Relaxed surfaces of Cd4TeSe3 (P-43m)

Miller indices refer to the conventional cell with roughly a = 6.3 Å. A slab's termination, or an adsorbate's site, needn't be the most stable one. Unless it was free, the lattice is the bulk crystal's, which may come from another functional.

A (110) slab (12 Cd, 9 Se and 3 Te atoms), relaxed in r2SCAN+rVV10 with the first 8 atoms held:
24
Lattice="6.1506 0 0 0 8.6982 0 0 0 25.3289" pbc="T T F"
Cd 1.591 4.349 11.539
Se 3.075 2.175 11.615
Se 3.075 6.524 11.615
Cd 1.591 0 11.691
Se 0 0 13.79
Cd 4.559 2.098 13.79
Te 0 4.349 13.79
Cd 4.559 6.6 13.79
Se 3.209 2.251 7.028
Se 3.209 6.447 7.028
Cd 2.11 0 7.629
Cd 1.867 4.349 7.72
Cd 4.477 2.248 9.33
Cd 4.477 6.45 9.33
Te 6.137 0 9.399
Se 6.1 4.349 9.454
Se 3.01 2.145 15.938
Se 3.01 6.554 15.938
Cd 1.419 0 16.083
Cd 1.534 4.349 16.168
Cd 4.97 2.219 17.63
Cd 4.97 6.48 17.63
Se 0.081 4.349 18.35
Te 0.136 0 18.568

A (100) slab (12 Cd, 9 Se and 3 Te atoms), relaxed in r2SCAN+rVV10 with the first 14 atoms held:
24
Lattice="6.1506 0 0 0 6.1506 0 0 0 32.8317" pbc="T T F"
Te 0 0 11.749
Se 3.075 3.075 11.749
Cd 1.591 1.591 13.341
Cd 4.559 4.559 13.341
Se 3.075 0 14.824
Se 0 3.075 14.824
Cd 4.559 1.591 16.308
Cd 1.591 4.559 16.308
Te 0 0 17.9
Se 3.075 3.075 17.9
Cd 1.591 1.591 19.491
Cd 4.559 4.559 19.491
Se 3.075 0 20.975
Se 0 3.075 20.975
Cd 4.671 4.671 8.415
Se 2.871 0.182 8.54
Se 0.182 2.871 8.54
Cd 4.542 1.596 10.1
Cd 1.596 4.542 10.1
Cd 4.627 1.528 22.512
Cd 1.528 4.627 22.512
Se 3.314 3.314 24.017
Cd 1.593 1.593 24.327
Te 5.888 5.888 24.338

A (100) slab (12 Cd, 9 Se and 3 Te atoms), relaxed in r2SCAN+rVV10:
24
Lattice="6.1506 0 0 0 6.1506 0 0 0 32.8317" pbc="T T F"
Se 3.075 0 6.68
Cd 4.063 1.281 8.574
Cd 2.088 4.87 8.574
Te 0 0 10.004
Se 3.075 3.075 10.221
Cd 1.483 1.571 11.759
Cd 4.668 4.579 11.759
Se 3.075 0 13.218
Se 0 3.075 13.329
Cd 4.519 1.565 14.788
Cd 1.632 4.586 14.788
Te 0 0 16.416
Se 3.075 3.075 16.416
Cd 1.565 1.632 18.044
Cd 4.586 4.519 18.044
Se 3.075 0 19.503
Se 0 3.075 19.614
Cd 4.579 1.483 21.073
Cd 1.571 4.668 21.073
Se 3.075 3.075 22.611
Te 0 0 22.828
Cd 1.281 2.088 24.257
Cd 4.87 4.063 24.257
Se 0 3.075 26.152

A (110) slab (20 Cd, 15 Se and 5 Te atoms), relaxed in r2SCAN+rVV10 with the first 16 atoms held:
40
Lattice="6.1506 0 0 0 8.6982 0 0 0 34.0271" pbc="T T F"
Se 0 0 13.79
Cd 4.559 2.098 13.79
Te 0 4.349 13.79
Cd 4.559 6.6 13.79
Cd 1.591 0 15.888
Se 3.075 2.175 15.964
Cd 1.591 4.349 16.04
Se 3.075 6.524 15.964
Te 0 0 18.139
Cd 4.559 2.251 18.139
Se 0 4.349 18.139
Cd 4.559 6.448 18.139
Cd 1.591 4.349 20.237
Se 3.075 2.175 20.313
Se 3.075 6.524 20.313
Cd 1.591 0 20.39
Se 3.25 2.263 6.973
Se 3.25 6.436 6.973
Cd 2.176 0 7.576
Cd 1.901 4.349 7.69
Te 0.023 0 9.312
Cd 4.525 2.258 9.271
Cd 4.525 6.44 9.271
Se 0.002 4.349 9.444
Cd 1.639 4.349 11.55
Cd 1.553 0 11.645
Se 3.117 2.151 11.552
Se 3.117 6.547 11.552
Cd 4.593 2.093 22.472
Cd 4.593 6.605 22.472
Se 0.07 0 22.589
Te 0.074 4.349 22.581
Se 3.093 2.145 24.667
Se 3.093 6.553 24.667
Cd 1.515 0 24.87
Cd 1.63 4.349 24.95
Cd 5.049 2.218 26.365
Cd 5.049 6.48 26.365
Se 0.15 4.349 27.109
Te 0.203 0 27.331
